Relaxed crystal structures

Pt2B (P63/mmc), relaxed in r2SCAN:
{"group": "P6_3/mmc", "cell": {"a": 2.928, "c": 10.304}, "sites": [["Pt", "4f", "1/3", "2/3", 0.116], ["B", "2b", 0, 0, 0.25]]}

Ir2B (P63/mmc), relaxed in r2SCAN:
{"group": "P6_3/mmc", "cell": {"a": 2.768, "c": 10.697}, "sites": [["Ir", "4f", "1/3", "2/3", 0.1124], ["B", "2b", 0, 0, 0.25]]}

OsZn2 (P63/mmc), relaxed in r2SCAN:
{"group": "P6_3/mmc", "cell": {"a": 2.734, "c": 12.972}, "sites": [["Zn", "4f", "1/3", "2/3", 0.0835], ["Os", "2b", 0, 0, 0.25]]}

Li2Ir (P63/mmc), relaxed in r2SCAN:
{"group": "P6_3/mmc", "cell": {"a": 2.69, "c": 13.892}, "sites": [["Li", "4f", "1/3", "2/3", 0.0993], ["Ir", "2b", 0, 0, 0.25]]}

ReAs2 (P63/mmc), relaxed in r2SCAN:
{"group": "P6_3/mmc", "cell": {"a": 3.289, "c": 11.332}, "sites": [["As", "4f", "1/3", "2/3", 0.106], ["Re", "2b", 0, 0, 0.25]]}

CaSi2 (P63/mmc), relaxed in r2SCAN:
{"group": "P6_3/mmc", "cell": {"a": 3.938, "c": 9.352}, "sites": [["Si", "4f", "1/3", "2/3", 0.0327], ["Ca", "2b", 0, 0, 0.25]]}

TaS2 (P63/mmc), relaxed in r2SCAN:
{"group": "P6_3/mmc", "cell": {"a": 3.341, "c": 12.733}, "sites": [["S", "4f", "1/3", "2/3", 0.1281], ["Ta", "2b", 0, 0, 0.25]]}

PtAg2 (P63/mmc), relaxed in r2SCAN:
{"group": "P6_3/mmc", "cell": {"a": 2.815, "c": 14.285}, "sites": [["Ag", "4f", "1/3", "2/3", 0.0837], ["Pt", "2b", 0, 0, 0.25]]}

TiHg2 (P63/mmc), relaxed in r2SCAN:
{"group": "P6_3/mmc", "cell": {"a": 3.205, "c": 13.853}, "sites": [["Hg", "4f", "1/3", "2/3", 0.0893], ["Ti", "2b", 0, 0, 0.25]]}

TiHg2 (P63/mmc), no spin, relaxed in r2SCAN:
{"group": "P6_3/mmc", "cell": {"a": 3.15, "c": 14.069}, "sites": [["Hg", "4f", "1/3", "2/3", 0.0898], ["Ti", "2b", 0, 0, 0.25]]}
